Relaxed crystal structures

RbAuSe (Cmcm), relaxed in r2SCAN:
{"group": "Cmcm", "cell": {"a": 6.838, "b": 8.391, "c": 6.892}, "sites": [["Rb", "4c", 0, 0.3663, 0.25], ["Au", "4a", 0, 0, 0], ["Se", "4c", 0, 0.7949, 0.25]]}

RbAuSe (Pmma), relaxed in r2SCAN:
{"group": "Pmma", "cell": {"a": 5.839, "b": 4.84, "c": 6.891}, "sites": [["Rb", "2f", 0.25, 0.5, 0.6885], ["Au", "2a", 0, 0, 0], ["Se", "2e", 0.25, 0, 0.2874]]}

RbAuS (Pmma), relaxed in r2SCAN:
{"group": "Pmma", "cell": {"a": 6.072, "b": 4.719, "c": 6.398}, "sites": [["Rb", "2f", 0.25, 0.5, 0.6738], ["Au", "2a", 0, 0, 0], ["S", "2e", 0.25, 0, 0.2762]]}

RbAuSe (Pmma), relaxed in r2SCAN:
{"group": "Pmma", "cell": {"a": 7.517, "b": 5.119, "c": 5.425}, "sites": [["Rb", "2f", 0.25, 0.5, 0.7251], ["Au", "2a", 0, 0, 0], ["Se", "2e", 0.25, 0, 0.2828]]}

Rb2AgAuTe2 (P2/m), relaxed in r2SCAN:
{"group": "P2/m", "cell": {"a": 5.796, "b": 5.098, "c": 7.583, "beta": 90.92}, "sites": [["Au", "1a", 0, 0, 0], ["Ag", "1d", 0.5, 0, 0], ["Te", "2m", 0.2507, 0, 0.292], ["Rb", "2n", 0.2433, 0.5, 0.6985]]}

Rb2AgAuSe2 (P2/m), relaxed in r2SCAN:
{"group": "P2/m", "cell": {"a": 5.699, "b": 4.755, "c": 7.154, "beta": 90.71}, "sites": [["Au", "1a", 0, 0, 0], ["Ag", "1d", 0.5, 0, 0], ["Se", "2m", 0.2482, 0, 0.2842], ["Rb", "2n", 0.2455, 0.5, 0.6779]]}

Rb2CuAuSe2 (P2/m), relaxed in r2SCAN:
{"group": "P2/m", "cell": {"a": 5.427, "b": 4.841, "c": 7.074, "beta": 88.53}, "sites": [["Au", "1a", 0, 0, 0], ["Cu", "1d", 0.5, 0, 0], ["Se", "2m", 0.2707, 0, 0.2749], ["Rb", "2n", 0.2404, 0.5, 0.6875]]}
